Relaxed crystal structures

TlIn3Te4 (I422), relaxed in r2SCAN:
{"group": "I422", "cell": {"a": 8.628, "c": 7.248}, "sites": [["Tl", "2a", 0, 0, 0], ["In", "2b", 0, 0, 0.5], ["In", "4c", 0, 0.5, 0], ["Te", "8j", 0.1783, 0.6783, 0.25]]}

Cs8ZnIn10 (P4/nnc), relaxed in r2SCAN:
{"group": "P4/nnc", "origin": 1, "cell": {"a": 10.997, "c": 14.691}, "sites": [["Zn", "2a", 0, 0, 0], ["In", "4e", 0, 0, 0.1923], ["In", "16k", 0.2179, 0.087, 0.082], ["Cs", "16k", 0.2011, 0.4255, 0.1451]]}

Cs8HgIn10 (P4/nnc), relaxed in r2SCAN:
{"group": "P4/nnc", "origin": 1, "cell": {"a": 11.099, "c": 14.815}, "sites": [["Hg", "2a", 0, 0, 0], ["In", "4e", 0, 0, 0.1957], ["In", "16k", 0.2231, 0.0885, 0.0829], ["Cs", "16k", 0.202, 0.426, 0.1454]]}

Cs8CdIn10 (P4/nnc), relaxed in r2SCAN:
{"group": "P4/nnc", "origin": 1, "cell": {"a": 11.094, "c": 14.815}, "sites": [["Cd", "2a", 0, 0, 0], ["In", "4e", 0, 0, 0.1952], ["In", "16k", 0.2225, 0.0882, 0.083], ["Cs", "16k", 0.2015, 0.425, 0.1453]]}

Rb8AuIn11 (R-3c), relaxed in r2SCAN:
{"group": "R-3c", "cell": {"a": 10.348, "c": 52.377}, "sites": [["Au", "6b", 0, 0, 0], ["Rb", "12c", 0, 0, 0.0748], ["Rb", "36f", 0.2898, 0.9327, 0.0214], ["In", "12c", 0, 0, 0.2019], ["In", "18e", 0.7961, 0, 0.25], ["In", "36f", 0.2762, -0.0008, 0.2205]]}

Cs2Rb6AuIn11 (R-3c), relaxed in r2SCAN:
{"group": "R-3c", "cell": {"a": 10.521, "c": 51.832}, "sites": [["Au", "6b", 0, 0, 0], ["Cs", "12c", 0, 0, 0.0755], ["Rb", "36f", 0.2887, 0.9331, 0.0217], ["In", "12c", 0, 0, 0.2013], ["In", "18e", 0.8008, 0, 0.25], ["In", "36f", 0.2726, 0.0002, 0.2202]]}

Cs8AuTl3In8 (R-3c), relaxed in r2SCAN:
{"group": "R-3c", "cell": {"a": 10.702, "c": 54.562}, "sites": [["Au", "6b", 0, 0, 0], ["Cs", "12c", 0, 0, 0.0745], ["Cs", "36f", 0.2895, 0.9322, 0.0214], ["In", "12c", 0, 0, 0.2036], ["Tl", "18e", 0.7912, 0, 0.25], ["In", "36f", 0.2666, -0.0006, 0.2213]]}

Rb8AuIn11 (R-3c), relaxed in r2SCANh:
{"group": "R-3c", "cell": {"a": 10.352, "c": 52.349}, "sites": [["Au", "6b", 0, 0, 0], ["Rb", "12c", 0, 0, 0.0749], ["Rb", "36f", 0.2908, 0.9338, 0.0215], ["In", "12c", 0, 0, 0.2017], ["In", "18e", 0.7976, 0, 0.25], ["In", "36f", 0.2751, -0.0015, 0.2205]]}

Cs8AuIn8Ga3 (R-3c), relaxed in r2SCAN:
{"group": "R-3c", "cell": {"a": 10.592, "c": 52.571}, "sites": [["Au", "6b", 0, 0, 0], ["Cs", "12c", 0, 0, 0.0752], ["Cs", "36f", 0.2908, 0.9348, 0.0231], ["In", "12c", 0, 0, 0.2027], ["Ga", "18e", 0.8242, 0, 0.25], ["In", "36f", 0.2621, -0.0025, 0.2216]]}

Rb8AuIn11 (P63/m), relaxed in r2SCAN:
{"group": "P6_3/m", "cell": {"a": 10.318, "c": 17.559}, "sites": [["Au", "2b", 0, 0, 0], ["Rb", "2a", 0, 0, 0.25], ["Rb", "2c", "1/3", "2/3", 0.25], ["Rb", "12i", 0.2885, 0.9401, 0.0643], ["In", "4f", "2/3", "1/3", 0.1061], ["In", "6h", 0.8695, 0.3319, 0.25], ["In", "12i", 0.3892, 0.3341, 0.1617]]}

Rb8AuIn11 (R-3c), relaxed in r2SCAN:
{"group": "R-3c", "cell": {"a": 10.395, "c": 53.963}, "sites": [["Au", "6a", 0, 0, 0.25], ["Rb", "12c", 0, 0, 0.0772], ["Rb", "36f", 0.2848, 0.9145, 0.0205], ["In", "12c", 0, 0, 0.1968], ["In", "18e", 0.7361, 0, 0.25], ["In", "36f", 0.2574, -0.0058, 0.2213]]}
